Relaxed structures from a DFT study of the hcp Ru(0001) / about 10 Å of melt-quenched W2N / hcp Ru(0001) junction

They can include metastable forms and reference structures, such as a clean host or a free molecule. Learned potentials proposed many of the starting structures, and made any amorphous part.

The stack (N20Ru120W40), relaxed in r2SCAN under constraints:
180
Lattice="9.3681 0 0 -4.6841 8.113 0 0 0 43" pbc="T T F"
Ru 3.123 0 6.5
Ru 7.807 0 6.5
Ru 0.781 1.352 6.5
Ru 5.465 1.352 6.5
Ru -1.561 2.704 6.5
Ru 3.123 2.704 6.5
Ru 0.781 4.057 6.5
Ru 5.465 4.057 6.5
Ru -1.561 5.409 6.5
Ru 3.123 5.409 6.5
Ru -3.903 6.761 6.5
Ru 0.781 6.761 6.5
Ru 0 0 8.631
Ru 4.684 0 8.631
Ru 2.342 1.352 8.631
Ru 7.026 1.352 8.631
Ru 0 2.704 8.631
Ru 4.684 2.704 8.631
Ru -2.342 4.057 8.631
Ru 2.342 4.057 8.631
Ru 0 5.409 8.631
Ru 4.684 5.409 8.631
Ru -2.342 6.761 8.631
Ru 2.342 6.761 8.631
Ru 0.783 1.331 10.738
Ru 5.455 4.064 10.746
Ru 5.463 1.35 10.764
Ru -1.562 2.705 10.755
Ru 3.121 2.697 10.764
Ru 0.783 4.062 10.758
Ru -1.575 5.417 10.75
Ru 3.131 5.42 10.75
Ru 0.791 6.765 10.75
Ru 5.453 6.761 10.771
Ru -1.557 8.109 10.756
Ru 3.127 8.103 10.778
Ru 0.045 2.682 12.831
Ru -0.005 5.436 12.839
Ru 9.354 0.017 12.924
Ru 2.327 1.327 12.907
Ru 7.045 1.344 12.884
Ru 4.703 2.716 12.873
Ru 2.371 4.093 12.857
Ru 7.014 4.057 12.875
Ru 4.678 5.419 12.94
Ru -2.366 6.78 12.887
Ru 2.348 6.77 12.937
Ru 0.014 8.095 12.894
Ru -1.443 2.761 14.897
Ru 0.766 4.054 14.917
Ru 3.156 0.035 15.026
Ru 5.48 1.273 14.988
Ru 0.799 1.385 15.03
Ru 3.12 2.646 14.953
Ru -1.56 5.406 14.955
Ru 3.08 5.389 15.047
Ru 0.772 6.75 15.036
Ru 5.519 4.003 15.074
Ru 5.447 6.776 15.08
Ru 7.803 0 15.268
N 3.003 6.982 17.013
W 7.083 2.379 17.085
W 1.833 3.195 17.122
W 4.199 2.123 17.191
N 5.629 3.717 17.176
W -0.451 4.856 17.166
W 4.527 5.401 17.231
W -2.395 6.848 17.156
W 1.3 8.102 17.442
N 3.702 0.199 17.723
N 0.779 1.616 17.652
W 8.861 0.15 18.031
W 2.022 5.588 18.185
W 6.649 4.524 18.895
W 2.154 0.876 19.034
W -0.116 2.861 19.12
W -0.464 6.869 19.235
N -0.714 4.811 19.262
N -2.546 6.738 19.394
N 5.399 3.006 19.509
W 3.434 3.478 19.527
N 5.543 0.237 19.613
W 6.903 1.76 19.867
N 2.667 5.267 20.065
W 4.675 6.091 20.066
W 2.122 7.147 20.68
W -0.254 0.505 20.803
W 0.705 4.829 20.83
W 4.413 1.009 21.142
W 1.737 2.283 21.396
W 5.732 3.792 21.439
W -2.456 7.542 21.387
N 3.799 2.91 21.51
N 5.874 5.835 21.733
W -1.051 2.978 22.138
N 1.771 6.003 22.342
W 6.919 0.888 22.833
W 4.099 6.127 22.869
W 0.15 7.186 23.022
N 4.888 1.195 23.152
N -1.908 7.219 23.328
W 0.381 0.723 23.367
W 1.346 4.399 23.415
N 5.222 4.432 23.417
W -2.205 5.174 23.409
N 1.762 2.265 23.453
W 3.698 3.053 23.639
N -0.668 3.846 23.967
N 3.354 7.648 23.973
W 5.154 1.353 25.189
W 7.706 2.502 25.214
W 1.81 7.158 25.315
N 0.015 1.366 25.422
W 5.376 4.197 25.45
N -3.101 5.989 25.433
W -1.657 7.396 25.362
W 2.047 1.802 25.46
W -0.098 5.122 25.484
W 4.775 7.327 25.522
W 2.734 4.616 25.655
Ru 6.244 2.786 27.429
Ru 3.901 1.396 27.501
Ru -0.693 1.477 27.481
Ru 6.223 0.176 27.59
Ru -0.831 4.089 27.612
Ru -3.119 5.591 27.575
Ru 1.616 0.122 27.659
Ru 1.592 2.901 27.66
Ru 1.524 5.558 27.71
Ru 3.794 6.78 27.673
Ru -0.69 6.857 27.658
Ru 4.011 4.147 27.753
Ru -0.004 0.095 29.744
Ru 4.701 0.124 29.744
Ru 7.058 1.465 29.747
Ru -0.011 2.8 29.733
Ru -2.364 4.161 29.746
Ru 2.335 1.476 29.772
Ru 4.688 2.76 29.778
Ru 2.35 4.174 29.827
Ru -0.025 5.477 29.802
Ru 4.705 5.531 29.762
Ru -2.315 6.885 29.751
Ru 2.323 6.897 29.795
Ru 1.559 0.109 31.878
Ru 6.25 0.126 31.896
Ru -0.777 1.458 31.884
Ru 3.896 1.457 31.887
Ru 1.554 2.809 31.9
Ru 6.254 2.807 31.859
Ru -0.789 4.154 31.894
Ru 3.919 4.166 31.899
Ru -3.112 5.524 31.888
Ru 1.556 5.522 31.895
Ru -0.774 6.875 31.892
Ru 3.903 6.871 31.899
Ru -0.001 0.109 34.015
Ru 4.683 0.109 34.015
Ru 2.341 1.461 34.015
Ru 7.025 1.461 34.015
Ru -0.001 2.813 34.015
Ru 4.683 2.813 34.015
Ru -2.343 4.166 34.015
Ru 2.341 4.166 34.015
Ru -0.001 5.518 34.015
Ru 4.683 5.518 34.015
Ru -2.343 6.87 34.015
Ru 2.341 6.87 34.015
Ru 1.56 0.109 36.146
Ru 6.244 0.109 36.146
Ru -0.782 1.461 36.146
Ru 3.902 1.461 36.146
Ru 1.56 2.813 36.146
Ru 6.244 2.813 36.146
Ru -0.782 4.166 36.146
Ru 3.902 4.166 36.146
Ru -3.124 5.518 36.146
Ru 1.56 5.518 36.146
Ru -0.782 6.87 36.146
Ru 3.902 6.87 36.146

The stack (N20Ru120W40), relaxed in r2SCAN under constraints:
180
Lattice="9.3681 0 0 -4.6841 8.113 0 0 0 43" pbc="T T F"
Ru 3.123 0 6.5
Ru 7.807 0 6.5
Ru 0.781 1.352 6.5
Ru 5.465 1.352 6.5
Ru -1.561 2.704 6.5
Ru 3.123 2.704 6.5
Ru 0.781 4.057 6.5
Ru 5.465 4.057 6.5
Ru -1.561 5.409 6.5
Ru 3.123 5.409 6.5
Ru -3.903 6.761 6.5
Ru 0.781 6.761 6.5
Ru 0 0 8.631
Ru 4.684 0 8.631
Ru 2.342 1.352 8.631
Ru 7.026 1.352 8.631
Ru 0 2.704 8.631
Ru 4.684 2.704 8.631
Ru -2.342 4.057 8.631
Ru 2.342 4.057 8.631
Ru 0 5.409 8.631
Ru 4.684 5.409 8.631
Ru -2.342 6.761 8.631
Ru 2.342 6.761 8.631
Ru 3.136 0.001 10.741
Ru 0.759 1.345 10.747
Ru 7.81 2.695 10.746
Ru 0.781 4.059 10.742
Ru 5.454 4.067 10.745
Ru 5.472 1.347 10.752
Ru 3.12 2.721 10.751
Ru -1.546 5.407 10.758
Ru 3.117 5.425 10.758
Ru 0.786 6.756 10.752
Ru 5.447 6.756 10.751
Ru 3.115 8.104 10.774
Ru 2.331 1.379 12.813
Ru 7.008 4.056 12.811
Ru -2.355 6.759 12.836
Ru 4.743 0.015 12.865
Ru 6.984 1.329 12.898
Ru 0.014 2.72 12.91
Ru 4.722 2.67 12.851
Ru 2.318 4.093 12.865
Ru 0.032 5.387 12.926
Ru 4.648 5.399 12.927
Ru 4.669 8.083 12.906
Ru 2.33 6.743 13.008
Ru 3.162 0.092 14.827
Ru 3.163 2.712 14.917
Ru 7.736 2.732 14.929
Ru 0.818 1.285 14.992
Ru 5.464 4.012 14.971
Ru -1.563 5.368 14.957
Ru -3.863 6.7 15.003
Ru 7.758 0.108 15.108
Ru 0.695 6.804 15.127
Ru 0.767 4.018 15.156
Ru 3.182 5.434 15.297
Ru 5.308 1.334 15.776
N 2.444 3.868 16.442
W -1.952 7.051 16.953
W 2.508 1.471 17.076
W -0.34 2.327 17.057
N 7.836 0.68 17.214
W 6.863 4.159 17.18
N 3.507 6.084 17.242
W 4.787 7.645 17.25
W 4.292 3.443 17.405
W -0.119 5.336 17.356
W 1.848 7.195 17.359
W 6.573 1.778 18.368
W 1.625 3.731 18.446
N 5.481 4.747 18.687
W 4.382 0.055 18.823
W 3.645 5.495 19.215
W 1.527 0.438 19.348
N 4.879 2.219 19.267
W -2.132 5.85 19.268
N 4.392 7.476 19.438
W -0.916 3.331 19.567
N 0.991 2.322 19.875
W 0.677 5.882 19.992
W 3.139 2.448 20.12
N 7.585 1.629 20.198
W 2.699 7.809 20.577
W 5.527 3.953 20.658
N 0.694 7.816 20.832
W 5.393 6.718 21.12
W -1.268 7.859 21.365
W 0.812 3.258 21.628
W -1.435 5.099 21.68
W 2.77 5.114 21.733
N 0.662 5.235 22.045
W 7.935 1.944 22.268
N 5.829 2.635 22.379
W 3.697 2.669 22.721
W 5.589 0.572 22.767
W 1.377 0.866 22.798
W 5.491 4.915 23.133
N -3.812 6.999 23.123
W 3.488 7.256 23.206
N 0.203 2.545 23.497
N -1.817 4.654 23.671
N 1.494 7.024 23.838
N 2.576 4.02 23.852
W -0.431 6.357 23.868
W 6.542 2.819 24.467
N 4.094 5.76 24.645
N 1.379 0.702 24.798
W 3.522 0.696 24.951
W -0.631 1.249 25.117
W 1.679 2.685 25.081
W 1.918 5.511 25.191
W 4.132 3.834 25.32
W -0.609 4.093 25.344
N -1.758 6.847 25.27
W -3.771 6.892 25.318
W 6.233 0.241 25.378
N 5.044 1.956 25.592
Ru 0.282 2.667 27.429
Ru -2.079 4.063 27.379
Ru 2.593 4.069 27.394
Ru 0.279 5.433 27.401
Ru 4.971 5.429 27.445
Ru -2.054 6.783 27.376
Ru 2.593 6.792 27.398
Ru 4.872 0.004 27.549
Ru 2.625 1.373 27.489
Ru 7.352 1.401 27.482
Ru 5.011 2.653 27.513
Ru -4.425 8.09 27.482
Ru -2.861 5.426 29.538
Ru 1.819 5.439 29.544
Ru 1.829 0.032 29.568
Ru 6.517 0.019 29.588
Ru -0.526 1.381 29.618
Ru 4.148 1.387 29.594
Ru 1.812 2.742 29.584
Ru 6.52 2.747 29.607
Ru -0.532 4.087 29.551
Ru 4.152 4.087 29.61
Ru -0.513 6.76 29.6
Ru 4.156 6.776 29.575
Ru 0.261 0.017 31.703
Ru 4.94 0.019 31.707
Ru 2.593 1.379 31.716
Ru 7.281 1.378 31.717
Ru 0.262 2.735 31.711
Ru 4.948 2.729 31.72
Ru -2.077 4.086 31.711
Ru 2.596 4.081 31.714
Ru 0.261 5.426 31.713
Ru 4.946 5.433 31.7
Ru -2.086 6.78 31.692
Ru 2.602 6.779 31.716
Ru 1.822 0.025 33.837
Ru 6.506 0.025 33.837
Ru -0.52 1.377 33.837
Ru 4.164 1.377 33.837
Ru 1.822 2.729 33.837
Ru 6.506 2.729 33.837
Ru -0.52 4.081 33.837
Ru 4.164 4.081 33.837
Ru -2.862 5.433 33.837
Ru 1.822 5.433 33.837
Ru -0.52 6.786 33.837
Ru 4.164 6.786 33.837
Ru 0.261 0.025 35.968
Ru 4.945 0.025 35.968
Ru 2.603 1.377 35.968
Ru 7.287 1.377 35.968
Ru 0.261 2.729 35.968
Ru 4.945 2.729 35.968
Ru -2.081 4.081 35.968
Ru 2.603 4.081 35.968
Ru 0.261 5.433 35.968
Ru 4.945 5.433 35.968
Ru -2.081 6.786 35.968
Ru 2.603 6.786 35.968

The stack (N20Ru120W40), relaxed in r2SCAN under constraints:
180
Lattice="9.3681 0 0 -4.6841 8.113 0 0 0 43" pbc="T T F"
Ru 3.123 0 6.5
Ru 7.807 0 6.5
Ru 0.781 1.352 6.5
Ru 5.465 1.352 6.5
Ru -1.561 2.704 6.5
Ru 3.123 2.704 6.5
Ru 0.781 4.057 6.5
Ru 5.465 4.057 6.5
Ru -1.561 5.409 6.5
Ru 3.123 5.409 6.5
Ru -3.903 6.761 6.5
Ru 0.781 6.761 6.5
Ru 0 0 8.631
Ru 4.684 0 8.631
Ru 2.342 1.352 8.631
Ru 7.026 1.352 8.631
Ru 0 2.704 8.631
Ru 4.684 2.704 8.631
Ru -2.342 4.057 8.631
Ru 2.342 4.057 8.631
Ru 0 5.409 8.631
Ru 4.684 5.409 8.631
Ru -2.342 6.761 8.631
Ru 2.342 6.761 8.631
Ru 3.12 2.709 10.74
Ru -1.56 5.411 10.746
Ru 3.12 0 10.758
Ru 0.774 1.345 10.751
Ru 5.461 1.361 10.751
Ru -1.562 2.706 10.756
Ru 0.783 4.056 10.771
Ru 5.459 4.064 10.767
Ru 3.115 5.412 10.771
Ru 0.783 6.754 10.759
Ru 5.45 6.765 10.754
Ru 3.116 8.112 10.767
Ru 2.358 1.363 12.848
Ru -2.358 6.776 12.837
Ru -0.005 8.11 12.85
Ru 7.018 1.348 12.859
Ru 0.014 2.699 12.864
Ru 4.671 2.722 12.879
Ru -2.348 4.071 12.865
Ru 2.342 4.052 12.9
Ru 0.007 5.381 12.886
Ru 4.676 5.421 12.885
Ru 2.346 6.781 12.904
Ru 4.654 8.094 12.934
Ru 0.797 1.345 14.932
Ru -1.561 5.437 14.927
Ru 5.455 1.395 14.954
Ru 3.148 2.735 15.011
Ru -1.544 2.754 14.975
Ru 0.786 6.714 14.968
Ru 5.442 6.77 15.027
Ru -1.564 8.101 15.042
Ru 3.039 5.422 15.057
Ru 5.479 4.046 15.153
Ru 0.815 4.032 15.277
Ru 7.766 0.045 15.366
N 5.375 5.222 16.875
W 4.902 0.027 17.097
W 6.412 2.373 17.144
W 2.318 1.274 17.207
W -0.335 1.588 17.196
W -0.962 4.339 17.162
W 3.796 3.8 17.32
W 4.073 6.706 17.306
W 1.551 5.732 17.353
W -2.38 6.697 17.398
N -0.488 6.226 17.896
W 7.04 0.176 18.738
N 3.198 2.458 18.765
W 1.327 3.348 18.803
W 5.956 4.745 18.822
N 2.334 0.101 18.884
N 4.974 0.208 19.086
W 0.46 0.103 19.336
W -1.278 2.81 19.435
N 1.3 5.258 19.426
W 5.155 2.161 19.483
W -0.844 5.427 19.795
W 3.267 5.688 19.778
N 4.795 4.311 20.456
W 2.585 1.563 20.584
N 2.267 7.267 20.675
W 0.344 7.88 21.071
N 1.469 0.009 21.298
W 7.318 1.112 21.3
W 1.271 4.22 21.293
W 5.681 6.131 21.32
W 6.539 3.632 21.517
N 0.073 5.866 21.548
W 3.784 3.949 22.164
N 3.275 1.911 22.471
W 0.043 0.418 22.631
W 2.812 6.517 22.562
W -1.322 5.205 22.853
W -1.883 7.81 22.888
N 0.235 3.887 23.127
N 0.161 7.938 23.106
W 5.328 1.76 23.249
N 7.247 0.724 23.365
W 1.554 2.474 23.367
W -1.24 2.505 23.917
W 5.234 6.163 23.874
N 4.401 3.398 24.146
N 1.915 6.205 24.437
N -1.474 4.354 24.82
N 3.102 0.049 24.902
W 0.345 7.448 25.144
W 3.101 7.874 25.116
W 1.162 0.433 25.246
N 2.043 3.361 25.171
W 0.493 4.652 25.208
W 3.36 4.923 25.244
W 6.005 3.739 25.289
W 3.549 1.989 25.431
W -2.024 6.217 25.442
N 7.728 1.7 25.816
Ru -0.425 0.867 27.308
Ru 4.281 6.262 27.282
Ru 1.889 2.192 27.441
Ru 6.617 2.174 27.428
Ru 4.313 3.557 27.432
Ru 4.341 0.764 27.53
Ru -0.349 3.606 27.54
Ru 1.893 4.917 27.545
Ru -0.377 6.25 27.511
Ru 1.858 7.608 27.473
Ru -2.762 4.943 27.607
Ru -2.764 7.563 27.602
Ru 1.144 0.878 29.607
Ru 5.843 0.857 29.634
Ru -1.211 2.192 29.621
Ru 3.481 2.205 29.605
Ru 1.148 3.549 29.619
Ru -1.18 4.88 29.644
Ru 3.521 4.919 29.589
Ru 1.184 6.259 29.638
Ru 3.52 7.602 29.574
Ru 5.825 3.532 29.66
Ru -3.563 6.265 29.657
Ru -1.19 7.619 29.659
Ru -0.408 0.846 31.725
Ru 4.276 0.859 31.748
Ru 1.936 2.202 31.749
Ru 4.27 3.556 31.74
Ru -0.4 6.256 31.732
Ru 4.267 6.264 31.748
Ru 1.945 7.614 31.745
Ru 6.62 2.202 31.759
Ru -0.405 3.541 31.757
Ru -2.754 4.904 31.755
Ru 1.944 4.901 31.753
Ru -2.756 7.617 31.76
Ru 1.156 0.848 33.875
Ru 5.84 0.848 33.875
Ru -1.186 2.201 33.875
Ru 3.498 2.201 33.875
Ru 1.156 3.553 33.875
Ru 5.84 3.553 33.875
Ru -1.186 4.905 33.875
Ru 3.498 4.905 33.875
Ru -3.528 6.257 33.875
Ru 1.156 6.257 33.875
Ru -1.186 7.609 33.875
Ru 3.498 7.609 33.875
Ru -0.406 0.848 36.006
Ru 4.278 0.848 36.006
Ru 1.936 2.201 36.006
Ru 6.621 2.201 36.006
Ru -0.406 3.553 36.006
Ru 4.278 3.553 36.006
Ru -2.748 4.905 36.006
Ru 1.936 4.905 36.006
Ru -0.406 6.257 36.006
Ru 4.278 6.257 36.006
Ru -2.748 7.609 36.006
Ru 1.936 7.609 36.006

One of the parted halves (Ru60), relaxed in r2SCAN with the first 24 atoms held:
60
Lattice="9.3681 0 0 -4.6841 8.113 0 0 0 43" pbc="T T F"
Ru 3.123 0 6.5
Ru 7.807 0 6.5
Ru 0.781 1.352 6.5
Ru 5.465 1.352 6.5
Ru -1.561 2.704 6.5
Ru 3.123 2.704 6.5
Ru 0.781 4.057 6.5
Ru 5.465 4.057 6.5
Ru -1.561 5.409 6.5
Ru 3.123 5.409 6.5
Ru -3.903 6.761 6.5
Ru 0.781 6.761 6.5
Ru 0 0 8.631
Ru 4.684 0 8.631
Ru 2.342 1.352 8.631
Ru 7.026 1.352 8.631
Ru 0 2.704 8.631
Ru 4.684 2.704 8.631
Ru -2.342 4.057 8.631
Ru 2.342 4.057 8.631
Ru 0 5.409 8.631
Ru 4.684 5.409 8.631
Ru -2.342 6.761 8.631
Ru 2.342 6.761 8.631
Ru 3.119 0 10.762
Ru 7.803 0 10.762
Ru 0.777 1.352 10.762
Ru 5.461 1.352 10.762
Ru 3.119 2.704 10.762
Ru 7.803 2.704 10.762
Ru 0.777 4.056 10.762
Ru 5.461 4.056 10.762
Ru -1.565 5.408 10.762
Ru 3.119 5.409 10.762
Ru 0.777 6.761 10.762
Ru 5.461 6.761 10.762
Ru 0 0 12.909
Ru 4.684 0 12.91
Ru 2.342 1.352 12.909
Ru 7.026 1.352 12.909
Ru 0 2.704 12.91
Ru 4.684 2.704 12.909
Ru -2.342 4.056 12.909
Ru 2.342 4.056 12.909
Ru 0 5.408 12.909
Ru 4.684 5.408 12.91
Ru -2.342 6.761 12.909
Ru 2.342 6.761 12.909
Ru 3.122 0 14.959
Ru 7.806 0 14.96
Ru 0.779 1.352 14.959
Ru 5.463 1.352 14.959
Ru -1.562 2.704 14.959
Ru 3.122 2.704 14.96
Ru 0.779 4.056 14.959
Ru 5.463 4.056 14.959
Ru -1.562 5.408 14.96
Ru 3.122 5.409 14.959
Ru 0.779 6.76 14.959
Ru 5.463 6.76 14.959

One of the parted halves (N20Ru60W40), relaxed in r2SCAN with the first 24 atoms held:
120
Lattice="9.3681 0 0 -4.6841 8.113 0 0 0 43" pbc="T T F"
Ru -0.001 0.109 34.015
Ru 4.683 0.109 34.015
Ru 2.341 1.461 34.015
Ru 7.025 1.461 34.015
Ru -0.001 2.813 34.015
Ru 4.683 2.813 34.015
Ru -2.343 4.166 34.015
Ru 2.341 4.166 34.015
Ru -0.001 5.518 34.015
Ru 4.683 5.518 34.015
Ru -2.343 6.87 34.015
Ru 2.341 6.87 34.015
Ru 1.56 0.109 36.146
Ru 6.244 0.109 36.146
Ru -0.782 1.461 36.146
Ru 3.902 1.461 36.146
Ru 1.56 2.813 36.146
Ru 6.244 2.813 36.146
Ru -0.782 4.166 36.146
Ru 3.902 4.166 36.146
Ru -3.124 5.518 36.146
Ru 1.56 5.518 36.146
Ru -0.782 6.87 36.146
Ru 3.902 6.87 36.146
N 5.522 3.666 16.993
N 2.937 6.965 17.027
W 7.158 2.644 17.131
W 1.781 3.128 17.128
W 4.056 2.165 17.174
W -0.56 4.825 17.329
W 4.445 5.368 17.292
W -2.44 6.793 17.361
N 3.721 0.204 17.532
W 6.183 0.158 17.614
N 0.639 1.548 17.555
W 8.855 0.073 18.119
W 1.997 5.565 18.217
W 6.584 4.481 18.923
W 2.175 0.883 19.01
W -0.035 2.877 19.156
W -0.427 6.927 19.21
W 3.463 3.383 19.448
N -0.809 4.826 19.358
N -2.479 6.795 19.368
N 5.592 0.261 19.612
N 5.428 2.969 19.588
W 6.984 1.753 19.799
N 2.606 5.163 20.089
W 4.552 6.031 20.063
W 2.131 7.139 20.691
W -0.232 0.468 20.791
W 0.678 4.873 20.834
W 4.431 1.019 21.125
W 1.764 2.251 21.402
W -2.472 7.524 21.375
N 3.791 2.899 21.488
W 5.811 3.738 21.463
N 5.839 5.806 21.699
W -1.023 2.941 22.166
N 1.738 6.016 22.354
W 6.926 0.878 22.845
W 4.095 6.092 22.888
W 0.127 7.201 23.015
N 4.892 1.197 23.146
N -1.938 7.245 23.327
W 0.406 0.71 23.375
W 1.355 4.395 23.417
N 5.251 4.418 23.423
W -2.197 5.2 23.418
N 1.762 2.272 23.454
W 3.702 3.073 23.617
N -0.671 3.848 23.966
N 3.366 7.637 23.975
W 5.157 1.355 25.184
W 7.711 2.5 25.225
W 1.81 7.161 25.317
N 0.022 1.355 25.416
N -3.083 5.981 25.425
W -1.657 7.413 25.363
W 2.05 1.82 25.458
W 5.383 4.191 25.452
W -0.094 5.126 25.48
W 4.782 7.306 25.521
W 2.744 4.623 25.658
Ru 6.244 2.783 27.432
Ru 3.901 1.389 27.494
Ru -0.69 1.475 27.476
Ru 6.225 0.174 27.592
Ru -0.829 4.086 27.607
Ru -3.115 5.588 27.574
Ru 1.617 0.121 27.656
Ru 1.595 2.901 27.663
Ru 1.524 5.558 27.711
Ru 3.796 6.78 27.674
Ru -0.689 6.857 27.656
Ru 4.013 4.147 27.757
Ru -0.002 0.094 29.745
Ru 4.701 0.123 29.744
Ru 7.06 1.464 29.748
Ru -0.011 2.799 29.733
Ru -2.362 4.16 29.746
Ru -2.315 6.886 29.749
Ru 2.335 1.475 29.77
Ru 4.689 2.758 29.779
Ru 2.351 4.175 29.828
Ru -0.024 5.476 29.803
Ru 4.707 5.53 29.763
Ru 2.324 6.896 29.795
Ru 1.56 0.109 31.878
Ru 6.25 0.125 31.896
Ru -0.777 1.457 31.884
Ru 3.896 1.456 31.886
Ru 1.554 2.808 31.9
Ru 6.255 2.806 31.858
Ru -0.788 4.153 31.894
Ru 3.92 4.165 31.899
Ru -3.111 5.523 31.888
Ru 1.556 5.522 31.895
Ru -0.774 6.875 31.891
Ru 3.903 6.87 31.899

One of the parted halves (N20Ru60W40, net moment 0.8 μB), relaxed in r2SCAN with the first 24 atoms held:
120
Lattice="9.3681 0 0 -4.6841 8.113 0 0 0 43" pbc="T T F"
Ru -0.001 0.109 34.015
Ru 4.683 0.109 34.015
Ru 2.341 1.461 34.015
Ru 7.025 1.461 34.015
Ru -0.001 2.813 34.015
Ru 4.683 2.813 34.015
Ru -2.343 4.166 34.015
Ru 2.341 4.166 34.015
Ru -0.001 5.518 34.015
Ru 4.683 5.518 34.015
Ru -2.343 6.87 34.015
Ru 2.341 6.87 34.015
Ru 1.56 0.109 36.146
Ru 6.244 0.109 36.146
Ru -0.782 1.461 36.146
Ru 3.902 1.461 36.146
Ru 1.56 2.813 36.146
Ru 6.244 2.813 36.146
Ru -0.782 4.166 36.146
Ru 3.902 4.166 36.146
Ru -3.124 5.518 36.146
Ru 1.56 5.518 36.146
Ru -0.782 6.87 36.146
Ru 3.902 6.87 36.146
N 5.515 3.672 16.989
N 2.931 6.971 17.028
W 7.152 2.653 17.13
W 1.779 3.136 17.126
W 4.053 2.171 17.174
W -0.566 4.824 17.327
W 4.437 5.374 17.291
W -2.461 6.804 17.363
N 3.713 0.209 17.538
W 6.183 0.17 17.618
N 0.641 1.558 17.557
W 8.854 0.082 18.115
W 1.99 5.573 18.218
W 6.585 4.489 18.924
W 2.172 0.89 19.011
W -0.037 2.888 19.155
W -0.429 6.935 19.203
W 3.459 3.388 19.448
N -0.81 4.835 19.359
N -2.483 6.802 19.371
N 5.588 0.269 19.613
N 5.426 2.979 19.588
W 6.982 1.762 19.8
N 2.602 5.169 20.087
W 4.549 6.038 20.06
W 2.127 7.146 20.689
W -0.236 0.476 20.788
W 0.675 4.88 20.84
W 4.426 1.024 21.126
W 1.76 2.257 21.403
W -2.478 7.529 21.379
N 3.789 2.904 21.489
W 5.807 3.746 21.464
N 5.832 5.811 21.698
W -1.026 2.947 22.165
N 1.745 6.022 22.355
W 6.923 0.884 22.845
W 4.089 6.097 22.888
W 0.127 7.204 23.014
N 4.888 1.201 23.147
N -1.935 7.243 23.327
W 0.4 0.72 23.373
W 1.355 4.4 23.417
N 5.249 4.427 23.424
W -2.195 5.2 23.42
N 1.762 2.278 23.455
W 3.702 3.077 23.618
N -0.67 3.852 23.967
N 3.362 7.645 23.975
W 5.155 1.359 25.185
W 7.709 2.505 25.224
W 1.808 7.165 25.317
N 0.021 1.361 25.415
N -3.086 5.987 25.426
W -1.657 7.415 25.364
W 2.049 1.822 25.458
W 5.382 4.196 25.453
W -0.094 5.129 25.48
W 4.78 7.313 25.519
W 2.743 4.627 25.659
Ru 6.244 2.787 27.433
Ru 3.9 1.392 27.495
Ru -0.691 1.478 27.476
Ru 6.225 0.177 27.592
Ru -0.829 4.089 27.608
Ru -3.116 5.591 27.576
Ru 1.616 0.124 27.656
Ru 1.595 2.903 27.664
Ru 1.524 5.56 27.711
Ru 3.796 6.782 27.672
Ru -0.689 6.86 27.657
Ru 4.013 4.149 27.757
Ru -0.002 0.095 29.745
Ru 4.701 0.125 29.744
Ru 7.06 1.466 29.748
Ru -0.011 2.801 29.733
Ru -2.362 4.162 29.746
Ru -2.315 6.888 29.75
Ru 2.335 1.476 29.771
Ru 4.689 2.76 29.779
Ru 2.351 4.176 29.828
Ru -0.024 5.478 29.803
Ru 4.706 5.532 29.763
Ru 2.324 6.897 29.795
Ru 1.56 0.11 31.878
Ru 6.25 0.126 31.896
Ru -0.777 1.458 31.884
Ru 3.896 1.457 31.886
Ru 1.554 2.809 31.9
Ru 6.255 2.807 31.858
Ru -0.788 4.154 31.894
Ru 3.92 4.166 31.899
Ru -3.111 5.524 31.888
Ru 1.556 5.523 31.896
Ru -0.774 6.876 31.891
Ru 3.903 6.871 31.899
